Relaxed structures: Au(001) on Al2O3(01−12) (corundum structure)

The metal film is strained to fit the substrate, and the learned potential PET-MAD placed it. DFT then relaxed the substrate's upper half and the film's two nearest planes, with the rest of the film rigid.

The substrate's slab alone (72 Al and 108 O atoms), relaxed in r2SCAN+rVV10:
180
Lattice="0 10.241 0 -14.2563 -5.1205 0 0 0 28.5542" pbc="T T F"
O -13.491 -3.668 5.5
O -12.646 -1.107 5.5
O -7.894 -1.107 5.5
O -3.142 -1.107 5.5
O -13.491 1.453 5.5
O -8.739 1.453 5.5
O -3.987 1.453 5.5
O -12.646 4.013 5.5
O -7.894 4.013 5.5
O -3.142 4.013 5.5
O -8.739 6.573 5.5
O -3.987 6.573 5.5
Al -14.122 -2.001 5.905
Al -9.37 -2.001 5.905
Al -12.015 0.559 5.905
Al -7.263 0.559 5.905
Al -2.511 0.559 5.905
Al -14.122 3.12 5.905
Al -9.37 3.12 5.905
Al -4.618 3.12 5.905
Al -12.015 5.68 5.905
Al -7.263 5.68 5.905
Al -2.511 5.68 5.905
Al -4.618 8.24 5.905
O -10.951 -3.086 6.42
O -10.434 -0.525 6.42
O -5.682 -0.525 6.42
O -10.951 2.035 6.42
O -6.199 2.035 6.42
O -1.447 2.035 6.42
O -10.434 4.595 6.42
O -5.682 4.595 6.42
O -0.93 4.595 6.42
O -6.199 7.155 6.42
O -1.447 7.155 6.42
O -0.93 9.716 6.42
Al -11.865 -1.644 7.186
Al -7.113 -1.644 7.186
Al -9.52 0.916 7.186
Al -4.768 0.916 7.186
Al -0.016 0.916 7.186
Al -11.865 3.477 7.186
Al -7.113 3.477 7.186
Al -2.361 3.477 7.186
Al -9.52 6.037 7.186
Al -4.768 6.037 7.186
Al -0.016 6.037 7.186
Al -2.361 8.597 7.186
O -13.524 -2.384 7.635
O -8.771 -2.384 7.635
O -12.614 0.176 7.635
O -7.862 0.176 7.635
O -3.11 0.176 7.635
O -13.524 2.736 7.635
O -8.771 2.736 7.635
O -4.019 2.736 7.635
O -12.614 5.297 7.635
O -7.862 5.297 7.635
O -3.11 5.297 7.635
O -4.019 7.857 7.635
O -11.143 -1.558 8.912
O -6.391 -1.558 8.912
O -10.242 1.002 8.912
O -5.49 1.002 8.912
O -0.738 1.002 8.912
O -11.143 3.562 8.912
O -6.391 3.562 8.912
O -1.639 3.562 8.912
O -10.242 6.123 8.912
O -5.49 6.122 8.912
O -0.738 6.122 8.912
O -1.639 8.683 8.912
Al -14.255 -2.33 9.304
Al -9.502 -2.33 9.304
Al -11.883 0.23 9.304
Al -7.13 0.23 9.304
Al -2.378 0.23 9.304
Al -14.255 2.791 9.304
Al -9.502 2.791 9.304
Al -4.75 2.791 9.304
Al -11.883 5.351 9.304
Al -7.13 5.351 9.304
Al -2.378 5.351 9.304
Al -4.75 7.911 9.304
O -12.8 -3.448 9.998
O -13.336 -0.888 9.998
O -8.584 -0.888 9.998
O -3.832 -0.888 9.998
O -12.8 1.672 9.998
O -8.048 1.672 9.998
O -3.296 1.672 9.998
O -13.336 4.233 9.998
O -8.584 4.233 9.998
O -3.832 4.233 9.998
O -8.048 6.793 9.998
O -3.296 6.793 9.998
Al -14.255 -4.566 10.691
Al -11.882 -2.006 10.691
Al -7.13 -2.006 10.691
Al -14.255 0.554 10.691
Al -9.502 0.554 10.691
Al -4.75 0.554 10.691
Al -11.882 3.115 10.691
Al -7.13 3.115 10.691
Al -2.378 3.115 10.691
Al -9.502 5.675 10.691
Al -4.75 5.675 10.691
Al -2.378 8.235 10.691
O -10.242 -2.778 11.082
O -11.143 -0.217 11.082
O -6.391 -0.217 11.082
O -1.639 -0.217 11.082
O -10.242 2.343 11.082
O -5.49 2.343 11.082
O -0.738 2.343 11.082
O -11.143 4.903 11.082
O -6.391 4.903 11.082
O -1.639 4.903 11.082
O -5.49 7.463 11.082
O -0.738 7.463 11.082
O -13.524 -4.512 12.359
O -12.613 -1.952 12.359
O -7.861 -1.952 12.359
O -13.524 0.608 12.359
O -8.772 0.609 12.359
O -4.02 0.609 12.359
O -12.613 3.169 12.359
O -7.861 3.169 12.359
O -3.109 3.169 12.359
O -8.772 5.729 12.359
O -4.02 5.729 12.359
O -3.109 8.289 12.359
Al -9.52 -2.692 12.808
Al -11.865 -0.132 12.808
Al -7.113 -0.132 12.808
Al -2.361 -0.132 12.808
Al -9.52 2.429 12.808
Al -4.768 2.429 12.808
Al -0.016 2.429 12.808
Al -11.865 4.989 12.808
Al -7.113 4.989 12.808
Al -2.361 4.989 12.808
Al -4.768 7.549 12.808
Al -0.016 7.549 12.808
O -10.951 -3.81 13.573
O -10.434 -1.25 13.573
O -5.682 -1.25 13.573
O -10.951 1.31 13.573
O -6.199 1.31 13.573
O -1.447 1.31 13.573
O -10.434 3.87 13.573
O -5.682 3.87 13.573
O -0.93 3.87 13.573
O -6.199 6.431 13.573
O -1.447 6.431 13.573
O -0.93 8.991 13.573
Al -14.122 -4.895 14.088
Al -12.015 -2.335 14.088
Al -7.263 -2.335 14.088
Al -14.122 0.226 14.088
Al -9.37 0.226 14.088
Al -4.618 0.226 14.088
Al -12.015 2.786 14.088
Al -7.263 2.786 14.088
Al -2.511 2.786 14.088
Al -9.37 5.346 14.088
Al -4.618 5.346 14.088
Al -2.511 7.906 14.088
O -13.491 -3.228 14.493
O -12.646 -0.667 14.493
O -7.894 -0.667 14.493
O -3.142 -0.667 14.493
O -13.491 1.893 14.493
O -8.739 1.893 14.493
O -3.987 1.893 14.493
O -12.646 4.453 14.493
O -7.894 4.453 14.493
O -3.142 4.453 14.493
O -8.739 7.013 14.493
O -3.987 7.013 14.493

The strained film alone (68 Au atoms), relaxed in r2SCAN+rVV10:
68
Lattice="0 10.241 0 -14.2563 -5.1205 0 0 0 28.5542" pbc="T T F"
Au -7.625 -2.243 16.812
Au -11.818 -1.339 16.812
Au -5.109 -0.736 16.812
Au -9.302 0.167 16.812
Au -2.593 0.77 16.812
Au -13.495 1.071 16.812
Au -6.786 1.673 16.812
Au -0.077 2.276 16.812
Au -10.979 2.577 16.812
Au -4.27 3.179 16.812
Au -8.463 4.083 16.812
Au -1.754 4.685 16.812
Au -12.656 4.987 16.812
Au -5.947 5.589 16.812
Au -10.14 6.492 16.812
Au -3.432 7.095 16.812
Au -0.916 8.601 16.812
Au -12.236 -3.295 18.809
Au -9.72 -1.79 18.809
Au -13.913 -0.886 18.809
Au -7.204 -0.283 18.809
Au -0.495 0.319 18.809
Au -11.397 0.62 18.809
Au -4.688 1.223 18.809
Au -8.881 2.126 18.809
Au -2.172 2.729 18.809
Au -13.074 3.03 18.809
Au -6.365 3.632 18.809
Au -10.559 4.536 18.809
Au -3.85 5.138 18.809
Au -8.043 6.042 18.809
Au -1.334 6.644 18.809
Au -5.527 7.548 18.809
Au -3.011 9.054 18.809
Au -7.62 -2.238 20.829
Au -11.813 -1.334 20.829
Au -5.104 -0.732 20.829
Au -9.297 0.172 20.829
Au -2.588 0.774 20.829
Au -13.49 1.075 20.829
Au -6.781 1.678 20.829
Au -0.072 2.28 20.829
Au -10.974 2.581 20.829
Au -4.266 3.184 20.829
Au -8.459 4.088 20.829
Au -1.75 4.69 20.829
Au -12.652 4.991 20.829
Au -5.943 5.593 20.829
Au -10.136 6.497 20.829
Au -3.427 7.099 20.829
Au -0.911 8.606 20.829
Au -12.232 -3.292 22.88
Au -9.716 -1.786 22.88
Au -13.909 -0.882 22.88
Au -7.201 -0.28 22.88
Au -0.492 0.322 22.88
Au -11.394 0.624 22.88
Au -4.685 1.226 22.88
Au -8.878 2.13 22.88
Au -2.169 2.732 22.88
Au -13.071 3.033 22.88
Au -6.362 3.636 22.88
Au -10.555 4.539 22.88
Au -3.846 5.142 22.88
Au -8.039 6.045 22.88
Au -1.33 6.648 22.88
Au -5.523 7.551 22.88
Au -3.008 9.057 22.88
